Relaxed structures from a DFT study of interstitial C at the coincidence interface of Si-terminated CoSi2(111) with Si-terminated 3C-SiC(111)

They can include metastable forms and reference structures, such as a clean host or a free molecule. Learned potentials proposed many of the starting structures, and made any amorphous part.

A periodic cell (C53Co36Si124), relaxed in r2SCAN with the first 53 atoms held:
213
Lattice="11.2757 0 0 -5.6379 9.765 0 0 0 22.6216" pbc="T T T"
Co 0.56 2.131 0.224
Co 3.724 2.077 0.18
Co 7.621 2.184 0.18
Co 5.58 5.506 0.18
Co -4.067 8.218 0.224
Co 3.518 9.182 0.224
Co -1.726 5.23 0.847
Co 1.977 5.653 0.847
Co -0.24 8.648 0.847
Si 2.005 0.775 1.145
Si 9.608 1.346 1.145
Si 5.312 7.645 1.145
Si 5.624 1.184 1.162
Si 0.259 4.25 1.183
Si 3.857 4.306 1.162
Si 7.444 4.276 1.162
Si -2.081 7.419 1.183
Si 1.834 7.861 1.183
Si 0.004 0 19.827
Si 6.062 1.487 19.945
Si 0.769 2.977 19.949
Si 3.901 3.776 19.945
Si 6.963 4.503 19.945
Si -3.438 7.615 19.949
Si 2.681 8.939 19.949
Si 2.999 0.852 20.002
Si 9.044 2.169 20.002
Si -1.332 5.279 19.962
Si 1.738 5.97 19.962
Si 4.882 6.745 20.002
Si -0.395 8.283 19.962
C -0.994 3.494 20.524
C 2.13 4.197 20.493
C -3.062 5.826 20.493
C 3.115 7.154 20.524
C -2.11 8.883 20.524
C 0.944 9.508 20.493
C 9.593 0.386 20.564
C 1.181 1.268 20.564
C 4.352 2.074 20.629
C 7.309 2.729 20.629
C 5.264 4.963 20.629
C 0.004 6.51 20.604
C 6.151 8.112 20.564
Si 5.642 3.255 22.177
Si 0.004 0 22.281
Si 2.08 3.745 22.298
Si -3.429 6.095 22.298
Si 1.361 9.69 22.298
Si -1.45 3.329 22.35
Si 3.486 6.842 22.35
Si -2.024 9.36 22.35
Si 0.004 6.51 22.529
Si 0.167 2.117 2.619
Si 3.757 2.114 2.596
Si 7.556 2.147 2.603
Si 5.631 5.423 2.608
Si -3.844 8.541 2.623
Si 3.719 8.8 2.625
Si 1.884 5.312 2.983
Si -1.911 5.412 2.995
Si 0.062 8.641 2.991
Co 1.949 0.947 3.396
Co 5.674 1.07 3.41
Co 9.481 1.159 3.403
Co 3.798 4.248 3.419
Co 7.475 4.31 3.433
Co 1.946 7.529 3.434
Co 5.529 7.581 3.4
Co -0.025 4.261 3.473
Co -1.883 7.597 3.457
Si 7.599 0.015 4.223
Si 5.652 3.203 4.228
Si 7.444 6.501 4.247
Si -5.617 9.736 4.25
Si 1.914 3.128 4.25
Si 9.367 3.231 4.315
Si 3.789 6.417 4.273
Si 0.015 6.462 4.312
Si -1.845 9.746 4.299
Si 1.907 1.021 5.737
Si 5.635 1.023 5.736
Si 3.778 4.285 5.734
Si 5.641 7.562 5.743
Si 9.452 1.047 5.75
Si 0.025 4.287 5.786
Si 7.542 4.293 5.756
Si -1.872 7.538 5.77
Si 1.9 7.541 5.753
Co 1.904 3.219 6.537
Co 5.652 3.193 6.494
Co 3.762 6.445 6.524
Co 7.54 6.456 6.539
Co 1.889 9.707 6.494
Co -1.836 3.213 6.599
Co 0.02 6.463 6.569
Co -5.587 9.723 6.572
Co -1.871 9.685 6.573
Si 3.783 2.105 7.238
Si 7.531 2.111 7.168
Si 5.645 5.366 7.216
Si 0.008 8.621 7.343
Si 3.78 8.618 7.252
Si 0.065 2.123 7.376
Si -1.842 5.381 7.369
Si 1.9 5.394 7.363
Si -3.741 8.595 7.374
Si 5.662 3.173 8.768
Si 1.955 3.279 8.821
Si 7.575 6.388 8.824
Si 0.044 6.485 8.833
Si 3.764 6.466 8.782
Si -1.895 9.646 8.839
Si -5.547 9.676 8.84
Si 1.801 9.676 8.772
Si -1.753 3.232 8.863
Co 7.598 2.116 9.381
Co 5.659 5.338 9.432
Co 3.783 2.087 9.46
Co 3.748 8.645 9.505
Co 0.197 2.182 9.813
Co -1.754 5.336 9.802
Co 1.917 5.521 9.796
Co -3.796 8.464 9.817
Co -0.063 8.599 9.772
Si 9.413 1.012 9.931
Si 7.516 4.27 10.14
Si 5.718 1.084 10.154
Si 0.144 4.342 10.24
Si 3.804 4.25 10.156
Si 5.509 7.426 10.217
Si -1.886 7.481 10.213
Si 2.063 0.914 10.255
Si 1.91 7.706 10.269
C -0.77 1.388 11.288
Si -1.365 5.309 12.295
Si 1.743 5.947 12.289
Si -3.496 7.668 12.328
Si -0.409 8.308 12.288
Si 0.765 2.978 12.401
Si 6.97 4.516 12.435
Si 2.98 0.823 12.479
Si 6.073 1.495 12.453
Si 3.904 3.792 12.465
Si 4.824 6.806 12.454
Si 2.596 8.927 12.49
Si 11.16 0.158 12.574
Si 9.23 2.162 12.56
C 0 6.524 12.932
C 7.416 2.733 13.013
C 2.14 4.227 13.02
C 5.236 5.033 13.05
C -3.07 5.853 12.985
C 3.057 7.191 13.048
C -2.153 8.833 13.011
C 0.871 9.509 13.048
C 4.335 2.038 13.06
C -0.914 3.576 13.081
C 6.06 8.124 13.054
C 1.27 1.306 13.156
C 9.429 0.414 13.257
Si 7.384 2.751 14.942
Si 2.154 4.263 14.927
Si 5.221 5.029 14.944
Si -3.037 5.803 14.898
Si 0.002 6.522 14.857
Si 3.042 7.235 14.939
Si -2.16 8.794 14.909
Si 0.859 9.512 14.948
Si 1.287 1.292 15.005
Si 4.329 2.026 14.956
Si -0.882 3.547 14.95
Si 6.079 8.055 14.951
Si 9.492 0.471 15.067
C 5.647 3.269 15.548
C 8.661 4.033 15.549
C 0.429 4.784 15.542
C 6.519 6.291 15.548
C -1.722 7.035 15.514
C 1.302 7.754 15.531
C 4.762 0.268 15.563
C 7.767 1.003 15.611
C -0.472 1.777 15.575
C 2.598 2.535 15.585
C 3.477 5.502 15.562
C 4.337 8.481 15.587
C -3.887 9.296 15.555
Si -0.464 1.769 17.446
Si 5.643 3.264 17.442
Si 0.424 4.776 17.436
Si 6.54 6.28 17.446
Si -1.72 7.029 17.421
Si 1.303 7.75 17.432
Si -3.885 9.292 17.433
Si 4.751 0.263 17.461
Si 7.78 0.982 17.48
Si 2.584 2.54 17.465
Si 8.673 4.006 17.453
Si 3.485 5.519 17.46
Si 4.349 8.483 17.451
C 0 0.006 17.983
C -3.439 7.552 18.048
C 3.016 0.802 18.089
C 6.045 1.509 18.073
C 9.072 2.228 18.091
C 0.826 3.021 18.056
C 3.916 3.777 18.066
C 6.95 4.505 18.059
C -1.305 5.277 18.06
C 1.735 6.007 18.067
C 4.822 6.752 18.092
C -0.422 8.269 18.061
C 2.617 8.979 18.056

A periodic cell (C53Co36Si124), relaxed in r2SCAN with the first 53 atoms held:
213
Lattice="11.2757 0 0 -5.6379 9.765 0 0 0 22.6216" pbc="T T T"
Co 0.56 2.131 0.224
Co 3.724 2.077 0.18
Co 7.621 2.184 0.18
Co 5.58 5.506 0.18
Co -4.067 8.218 0.224
Co 3.518 9.182 0.224
Co -1.726 5.23 0.847
Co 1.977 5.653 0.847
Co -0.24 8.648 0.847
Si 2.005 0.775 1.145
Si 9.608 1.346 1.145
Si 5.312 7.645 1.145
Si 5.624 1.184 1.162
Si 0.259 4.25 1.183
Si 3.857 4.306 1.162
Si 7.444 4.276 1.162
Si -2.081 7.419 1.183
Si 1.834 7.861 1.183
Si 0.004 0 19.827
Si 6.062 1.487 19.945
Si 0.769 2.977 19.949
Si 3.901 3.776 19.945
Si 6.963 4.503 19.945
Si -3.438 7.615 19.949
Si 2.681 8.939 19.949
Si 2.999 0.852 20.002
Si 9.044 2.169 20.002
Si -1.332 5.279 19.962
Si 1.738 5.97 19.962
Si 4.882 6.745 20.002
Si -0.395 8.283 19.962
C -0.994 3.494 20.524
C 2.13 4.197 20.493
C -3.062 5.826 20.493
C 3.115 7.154 20.524
C -2.11 8.883 20.524
C 0.944 9.508 20.493
C 9.593 0.386 20.564
C 1.181 1.268 20.564
C 4.352 2.074 20.629
C 7.309 2.729 20.629
C 5.264 4.963 20.629
C 0.004 6.51 20.604
C 6.151 8.112 20.564
Si 5.642 3.255 22.177
Si 0.004 0 22.281
Si 2.08 3.745 22.298
Si -3.429 6.095 22.298
Si 1.361 9.69 22.298
Si -1.45 3.329 22.35
Si 3.486 6.842 22.35
Si -2.024 9.36 22.35
Si 0.004 6.51 22.529
Si 0.181 2.101 2.615
Si 3.772 2.111 2.597
Si 7.571 2.127 2.604
Si 5.652 5.409 2.603
Si -3.824 8.529 2.623
Si 3.735 8.783 2.629
Si 1.889 5.297 2.982
Si -1.884 5.38 2.999
Si 0.089 8.615 2.989
Co 1.971 0.935 3.393
Co 5.688 1.047 3.408
Co 9.501 1.141 3.404
Co 3.819 4.253 3.417
Co 7.502 4.284 3.431
Co 1.971 7.511 3.439
Co -1.861 7.573 3.446
Co 5.558 7.559 3.395
Co -0.014 4.23 3.497
Si 7.616 0.002 4.226
Si 1.943 3.118 4.223
Si 5.67 3.184 4.21
Si 7.476 6.47 4.241
Si -5.593 9.713 4.227
Si 0.04 6.443 4.311
Si 3.816 6.421 4.288
Si -1.826 9.718 4.287
Si 9.38 3.195 4.354
Si 1.944 1.008 5.714
Si 5.658 0.997 5.735
Si 9.487 0.987 5.748
Si 3.812 4.316 5.723
Si 5.7 7.519 5.732
Si 0.014 4.25 5.803
Si 7.559 4.229 5.767
Si -1.842 7.504 5.762
Si 1.934 7.538 5.756
Co 1.946 3.244 6.496
Co 5.638 3.178 6.467
Co -3.678 6.374 6.534
Co -5.53 9.661 6.543
Co 1.923 9.684 6.506
Co 0.039 6.438 6.569
Co 3.824 6.48 6.564
Co -1.853 9.654 6.571
Co 9.435 3.112 6.67
Si 3.789 2.069 7.197
Si 7.494 2.079 7.213
Si 5.685 5.34 7.243
Si 0.125 2.056 7.259
Si 1.949 5.461 7.314
Si 0.046 8.594 7.349
Si 3.819 8.66 7.32
Si -1.779 5.284 7.398
Si -3.689 8.49 7.353
Si 5.533 3.125 8.72
Si 2.086 3.527 8.725
Si -3.587 6.223 8.815
Si 0.107 6.448 8.84
Si 3.835 6.529 8.829
Si -1.885 9.547 8.822
Si -5.428 9.566 8.793
Si 1.826 9.734 8.78
Si -1.459 3.061 8.938
C 6.963 1.861 9.07
Co 3.586 2.044 9.451
Co 0.638 2.072 9.494
Co 5.782 5.192 9.481
Co 3.781 8.822 9.625
Co -1.627 5.196 9.815
Co 1.998 5.585 9.802
Co -3.727 8.258 9.813
Co -0.029 8.589 9.759
Si 5.568 1.043 10.161
Si 7.654 4.13 10.226
Si 3.841 4.263 10.209
Si -1.793 7.353 10.217
Si 2.104 0.614 10.341
Co 8.393 1.957 10.251
Si 0.323 4.191 10.283
Si 5.528 7.376 10.258
Si 1.954 7.748 10.272
Si 10.309 0.929 10.525
Si -1.367 5.292 12.263
Si 1.757 5.981 12.288
Si -3.492 7.644 12.326
Si -0.405 8.302 12.297
Si 9.035 2.241 12.436
Si 2.974 0.806 12.519
Si 6.039 1.511 12.467
Si 0.8 3.068 12.458
Si 3.887 3.802 12.497
Si 6.924 4.54 12.469
Si 4.811 6.828 12.476
Si 2.615 8.983 12.452
Si 11.206 0.097 12.555
C -0.002 6.519 12.928
C -0.953 3.534 13.029
C -3.071 5.845 12.992
C 3.049 7.239 13.049
C -2.152 8.818 13.025
C 0.87 9.527 13.039
C 1.247 1.338 13.125
C 4.306 2.039 13.072
C 7.315 2.773 13.097
C 2.148 4.274 13.068
C 5.205 5.055 13.075
C 6.077 8.107 13.091
C 9.462 0.505 13.162
Si -0.911 3.534 14.92
Si -3.044 5.804 14.903
Si -0.007 6.523 14.854
Si 3.031 7.261 14.936
Si -2.164 8.79 14.917
Si 0.854 9.52 14.941
Si 9.495 0.506 15.006
Si 1.27 1.307 14.992
Si 4.313 2.031 14.972
Si 7.344 2.764 14.978
Si 2.148 4.287 14.955
Si 5.204 5.043 14.968
Si 6.08 8.057 14.965
C 0.405 4.782 15.531
C -1.729 7.035 15.519
C 1.29 7.762 15.528
C 4.756 0.272 15.564
C 7.766 1.008 15.597
C -0.481 1.786 15.565
C 2.583 2.545 15.587
C 5.617 3.28 15.576
C 8.647 4.035 15.553
C 3.465 5.528 15.577
C 6.514 6.295 15.562
C 4.328 8.511 15.564
C -3.892 9.31 15.553
Si -0.472 1.773 17.439
Si 0.41 4.777 17.43
Si -1.725 7.031 17.424
Si 1.296 7.755 17.43
Si 4.342 8.499 17.438
Si -3.889 9.301 17.432
Si 4.748 0.266 17.462
Si 7.78 0.982 17.471
Si 2.575 2.545 17.468
Si 5.628 3.27 17.457
Si 8.667 4.009 17.454
Si 3.477 5.533 17.468
Si 6.536 6.284 17.453
C -0.004 0.013 17.98
C -3.443 7.559 18.048
C 3.014 0.808 18.09
C 6.044 1.512 18.071
C 9.068 2.23 18.089
C 0.817 3.024 18.054
C 3.904 3.785 18.072
C 6.944 4.508 18.063
C -1.312 5.279 18.063
C 1.724 6.01 18.065
C 4.817 6.765 18.09
C -0.427 8.271 18.062
C 2.612 8.982 18.054

A periodic cell (C53Co36Si124), relaxed in r2SCAN with the first 53 atoms held:
213
Lattice="11.2757 0 0 -5.6379 9.765 0 0 0 22.6216" pbc="T T T"
Co 0.56 2.131 0.224
Co 3.724 2.077 0.18
Co 7.621 2.184 0.18
Co 5.58 5.506 0.18
Co -4.067 8.218 0.224
Co 3.518 9.182 0.224
Co -1.726 5.23 0.847
Co 1.977 5.653 0.847
Co -0.24 8.648 0.847
Si 2.005 0.775 1.145
Si 9.608 1.346 1.145
Si 5.312 7.645 1.145
Si 5.624 1.184 1.162
Si 0.259 4.25 1.183
Si 3.857 4.306 1.162
Si 7.444 4.276 1.162
Si -2.081 7.419 1.183
Si 1.834 7.861 1.183
Si 0.004 0 19.827
Si 6.062 1.487 19.945
Si 0.769 2.977 19.949
Si 3.901 3.776 19.945
Si 6.963 4.503 19.945
Si -3.438 7.615 19.949
Si 2.681 8.939 19.949
Si 2.999 0.852 20.002
Si 9.044 2.169 20.002
Si -1.332 5.279 19.962
Si 1.738 5.97 19.962
Si 4.882 6.745 20.002
Si -0.395 8.283 19.962
C -0.994 3.494 20.524
C 2.13 4.197 20.493
C -3.062 5.826 20.493
C 3.115 7.154 20.524
C -2.11 8.883 20.524
C 0.944 9.508 20.493
C 9.593 0.386 20.564
C 1.181 1.268 20.564
C 4.352 2.074 20.629
C 7.309 2.729 20.629
C 5.264 4.963 20.629
C 0.004 6.51 20.604
C 6.151 8.112 20.564
Si 5.642 3.255 22.177
Si 0.004 0 22.281
Si 2.08 3.745 22.298
Si -3.429 6.095 22.298
Si 1.361 9.69 22.298
Si -1.45 3.329 22.35
Si 3.486 6.842 22.35
Si -2.024 9.36 22.35
Si 0.004 6.51 22.529
Si 0.12 2.143 2.627
Si 3.717 2.145 2.603
Si 7.514 2.176 2.607
Si 5.585 5.451 2.595
Si -3.894 8.556 2.616
Si 3.677 8.817 2.624
Si 1.809 5.383 2.99
Si -1.99 5.467 2.982
Si -0.006 8.706 2.995
Co 1.897 0.971 3.399
Co 5.628 1.13 3.433
Co 9.432 1.18 3.397
Co -0.093 4.309 3.439
Co 3.722 4.31 3.413
Co 7.405 4.349 3.422
Co 5.477 7.595 3.393
Co -1.945 7.647 3.474
Co 1.875 7.591 3.453
Si 7.536 0.059 4.246
Si 1.851 3.168 4.222
Si 5.578 3.261 4.235
Si 5.597 9.754 4.237
Si 3.745 0.032 4.314
Si 9.289 3.271 4.258
Si -0.057 6.513 4.307
Si 3.716 6.482 4.298
Si 7.382 6.539 4.252
Si 1.802 1.037 5.741
Si 9.352 1.086 5.737
Si 3.688 4.361 5.74
Si 7.44 4.353 5.733
Si 5.548 7.588 5.726
Si 5.569 1.082 5.756
Si -0.07 4.341 5.753
Si -1.955 7.596 5.783
Si 1.813 7.61 5.767
Co 1.809 3.256 6.5
Co 5.559 3.269 6.5
Co 9.322 3.282 6.501
Co 7.45 6.52 6.547
Co 1.806 9.763 6.539
Co -0.066 6.508 6.565
Co 3.67 6.532 6.58
Co -1.96 9.739 6.599
Co 5.559 9.713 6.556
Si -0.085 2.155 7.209
Si 3.704 2.166 7.191
Si 7.45 2.189 7.198
Si 5.558 5.428 7.238
Si -1.947 5.424 7.33
Si 1.809 5.438 7.328
Si -3.848 8.66 7.384
Si -0.076 8.674 7.364
Si 3.66 8.696 7.377
Si 9.336 3.243 8.745
Si 7.368 0.01 8.827
Si 1.896 3.315 8.756
Si 5.54 3.282 8.772
Si -0.064 6.509 8.813
Si 7.473 6.464 8.825
Si 3.645 6.58 8.847
Si 5.511 9.661 8.841
Si -2.002 9.683 8.865
Co 3.682 2.119 9.405
Co 7.424 2.208 9.411
Co -0.081 2.041 9.47
Co 5.54 5.467 9.463
Co -1.851 5.35 9.746
Co 1.814 5.479 9.739
Co -3.927 8.571 9.843
Co -0.164 8.614 9.806
Co 3.547 8.798 9.874
Si 5.586 1.119 10.147
Si 0.007 4.282 10.149
Si 7.389 4.348 10.133
Si 9.235 1.24 10.222
Si 3.723 4.276 10.171
Si -2.011 7.501 10.209
Si 1.741 7.617 10.195
Si 1.914 1.072 10.301
Si 5.38 7.537 10.28
C 0.77 2.68 10.879
Si -0.348 8.31 12.248
Si -1.317 5.278 12.278
Si 1.768 5.961 12.298
Si 2.747 8.953 12.306
Si 6.089 1.493 12.437
Si -3.417 7.609 12.366
Si 3.019 0.816 12.483
Si 9.129 2.192 12.451
Si 3.931 3.789 12.475
Si 6.987 4.499 12.45
Si 4.859 6.766 12.47
Si 0.895 2.995 12.638
Si 0.075 0.002 12.667
C 0.023 6.516 12.923
C -0.883 3.513 13.043
C -3.019 5.807 13.001
C 3.094 7.211 13.015
C -2.103 8.826 13.006
C 0.972 9.507 12.978
C 9.609 0.466 13.096
C 4.355 2.032 13.067
C 7.402 2.734 13.057
C 2.195 4.261 13.099
C 5.264 5.012 13.074
C 6.144 8.027 13.123
C 1.325 1.259 13.219
Si 0.022 6.514 14.848
Si 7.395 2.743 14.948
Si -0.874 3.521 14.942
Si -3.002 5.78 14.913
Si 3.066 7.243 14.91
Si -2.119 8.784 14.91
Si 0.915 9.5 14.89
Si 9.568 0.484 14.985
Si 4.357 2.016 14.961
Si 2.194 4.284 14.977
Si 5.246 5.014 14.964
Si 6.124 8.013 15.003
Si 1.324 1.258 15.065
C 4.81 0.258 15.542
C 0.44 4.773 15.535
C -1.697 7.025 15.514
C 1.327 7.748 15.511
C 7.827 0.986 15.558
C -0.436 1.768 15.577
C 2.626 2.529 15.597
C 5.665 3.257 15.565
C 8.684 4.014 15.556
C 3.509 5.518 15.577
C 6.553 6.26 15.575
C 4.367 8.489 15.556
C -3.847 9.269 15.585
Si 4.779 0.255 17.449
Si -0.451 1.762 17.45
Si 0.431 4.77 17.435
Si -1.703 7.023 17.424
Si 1.318 7.747 17.419
Si 4.362 8.487 17.437
Si 7.811 0.969 17.452
Si 2.602 2.536 17.477
Si 5.656 3.256 17.45
Si 8.689 3.996 17.458
Si 3.503 5.527 17.469
Si 6.559 6.266 17.464
Si -3.861 9.279 17.453
C 0.016 0.001 17.98
C 2.631 8.973 18.046
C 3.039 0.797 18.088
C 6.071 1.5 18.059
C 9.086 2.219 18.086
C 0.838 3.016 18.054
C 3.928 3.777 18.069
C 6.964 4.494 18.064
C -1.295 5.271 18.061
C 1.744 6.004 18.061
C 4.837 6.757 18.09
C -3.422 7.542 18.056
C -0.407 8.264 18.056

A slab (C53Co36Si124, net moment 1.9 μB), relaxed in r2SCAN with the first 53 atoms held:
213
Lattice="11.2757 0 0 -5.6379 9.765 0 0 0 33.52" pbc="T T F"
Si 0.004 0 13.895
Si 6.061 1.487 14.012
Si 0.769 2.977 14.017
Si 3.901 3.776 14.012
Si 6.963 4.503 14.012
Si -1.332 5.278 14.03
Si 1.738 5.97 14.03
Si -3.438 7.615 14.017
Si -0.395 8.283 14.03
Si 2.681 8.939 14.017
Si 2.999 0.852 14.07
Si 9.044 2.168 14.07
Si 4.882 6.745 14.07
C 9.593 0.386 14.632
C 1.181 1.268 14.632
C -0.994 3.494 14.591
C 2.13 4.197 14.561
C -3.062 5.826 14.561
C 3.115 7.154 14.591
C 6.151 8.112 14.632
C -2.11 8.883 14.591
C 0.944 9.508 14.561
C 4.352 2.074 14.696
C 7.309 2.729 14.696
C 5.264 4.963 14.696
C 0.004 6.51 14.671
Si 5.642 3.255 16.244
Si 0.004 0 16.348
Si -1.45 3.329 16.417
Si 2.08 3.745 16.365
Si -3.429 6.095 16.365
Si 3.485 6.842 16.417
Si -2.024 9.36 16.417
Si 1.361 9.69 16.365
Si 0.004 6.51 16.596
Co 0.56 2.131 16.913
Co 3.724 2.077 16.869
Co 7.621 2.183 16.869
Co 5.58 5.505 16.869
Co -4.067 8.218 16.913
Co 3.518 9.182 16.913
Co -1.726 5.23 17.536
Co 1.977 5.653 17.536
Co -0.24 8.648 17.536
Si 2.005 0.775 17.835
Si 9.608 1.346 17.835
Si 5.312 7.645 17.835
Si 5.624 1.184 17.851
Si 0.259 4.25 17.872
Si 3.857 4.306 17.851
Si 7.444 4.276 17.851
Si -2.081 7.419 17.872
Si 1.834 7.861 17.872
C 1.305 1.258 5.714
Si 6.062 1.495 6.466
Si 9.088 2.254 6.45
Si 3.918 3.776 6.46
Si 6.944 4.51 6.477
Si -1.286 5.257 6.453
Si 1.727 6.008 6.455
Si 4.773 6.771 6.46
Si -3.454 7.493 6.452
Si -0.429 8.278 6.454
Si 2.609 9.003 6.46
Si 0.065 0.059 6.593
Si 2.958 0.779 6.595
Si 0.889 2.928 6.592
C 9.572 0.509 7.038
C -0.85 3.476 7.037
C 2.166 4.229 7.047
C 6.098 8.042 7.039
C -2.189 8.787 7.039
C 4.301 2.007 7.052
C 7.361 2.752 7.074
C 5.213 5.024 7.078
C -3.017 5.749 7.074
C -0.002 6.518 7.061
C 3.039 7.251 7.064
C 0.876 9.518 7.073
C 1.302 1.256 7.386
Si 9.545 0.499 8.987
Si 4.326 2.009 9.001
Si 7.373 2.749 8.984
Si -0.865 3.501 8.985
Si 2.17 4.26 8.997
Si 5.211 5.015 8.986
Si -3.022 5.756 8.983
Si 0.003 6.515 8.973
Si 3.037 7.259 8.974
Si 6.089 8.019 8.987
Si -2.169 8.77 8.987
Si 0.867 9.51 8.985
Si 1.3 1.261 9.181
C 4.764 0.254 9.597
C 7.807 0.992 9.587
C -0.46 1.761 9.631
C 5.637 3.255 9.585
C 8.682 3.998 9.591
C 0.431 4.76 9.582
C 3.474 5.514 9.594
C 6.522 6.265 9.586
C -1.727 7.018 9.581
C 1.304 7.758 9.586
C 4.347 8.505 9.57
C -3.887 9.258 9.632
C 2.61 2.529 9.652
Si 4.755 0.256 11.52
Si 7.801 0.971 11.507
Si -0.47 1.759 11.517
Si 2.595 2.539 11.545
Si 5.642 3.256 11.499
Si 8.682 3.989 11.515
Si 0.425 4.762 11.501
Si 3.485 5.524 11.517
Si 6.538 6.268 11.506
Si -1.721 7.021 11.5
Si 1.308 7.751 11.498
Si 4.351 8.494 11.481
Si -3.884 9.269 11.517
C 0.001 0 12.035
C 3.02 0.793 12.14
C 6.058 1.5 12.105
C 9.074 2.218 12.141
C 0.828 3.011 12.108
C 3.92 3.78 12.12
C 6.953 4.495 12.102
C -1.303 5.266 12.112
C 1.734 6.002 12.114
C 4.82 6.759 12.125
C -3.44 7.537 12.11
C -0.421 8.264 12.115
C 2.624 8.977 12.096
Si 0.161 2.137 19.318
Si 3.758 2.134 19.306
Si 7.55 2.18 19.306
Si 5.614 5.442 19.306
Si -3.86 8.555 19.318
Si 3.707 8.828 19.318
Si 1.869 5.356 19.684
Si -1.93 5.462 19.684
Si 0.061 8.699 19.685
Co 1.943 0.959 20.083
Co 5.682 1.133 20.127
Co 9.475 1.196 20.083
Co -0.045 4.292 20.149
Co 3.784 4.274 20.126
Co 7.451 4.346 20.129
Co 1.941 7.572 20.147
Co 5.503 7.601 20.083
Co -1.893 7.652 20.151
Si 7.592 0.057 20.938
Si 1.897 3.157 20.938
Si 7.428 6.54 20.939
Si -5.636 9.762 20.918
Si 3.812 0.04 20.998
Si 5.638 3.251 20.975
Si 9.334 3.274 20.998
Si 3.772 6.439 20.996
Si 0.001 6.505 21.004
Si 1.892 1.05 22.443
Si 9.421 1.098 22.443
Si 5.614 7.595 22.444
Si 5.654 1.088 22.478
Si -0.003 4.322 22.486
Si 3.767 4.317 22.477
Si 7.506 4.337 22.48
Si -1.88 7.599 22.487
Si 1.896 7.586 22.485
Co 1.877 3.228 23.213
Co 7.507 6.519 23.214
Co -5.633 9.757 23.218
Co 1.904 9.761 23.213
Co 5.642 3.247 23.258
Co 9.388 3.258 23.258
Co 0.004 6.502 23.251
Co 3.759 6.485 23.257
Co -1.858 9.763 23.258
Si -0.005 2.162 24.034
Si 3.757 2.161 24.043
Si 7.525 2.158 24.043
Si 5.643 5.423 24.043
Si -3.751 8.68 24.035
Si 3.767 8.664 24.034
Si -1.883 5.432 24.055
Si 1.873 5.403 24.054
Si 0.02 8.671 24.055
Si 1.88 3.241 25.531
Si 0.004 6.5 25.548
Si 7.519 6.505 25.532
Si 1.888 9.756 25.531
Si 5.642 9.756 25.534
Si 5.641 3.245 25.566
Si -1.877 3.251 25.555
Si 3.757 6.498 25.554
Si -1.87 9.753 25.555
Co 0.005 2.158 26.319
Co 3.759 2.164 26.327
Co 7.518 2.156 26.328
Co -1.884 5.424 26.344
Co 1.88 5.404 26.343
Co 5.646 5.416 26.327
Co -3.757 8.67 26.32
Co 0.016 8.673 26.344
Co 3.763 8.674 26.319
Si 1.884 1.073 26.978
Si 5.639 1.075 26.993
Si 9.403 1.077 26.979
Si -0.005 4.329 26.998
Si 3.764 4.332 26.992
Si 7.522 4.328 26.993
Si -1.871 7.595 26.998
Si 1.89 7.578 26.998
Si 5.64 7.587 26.978
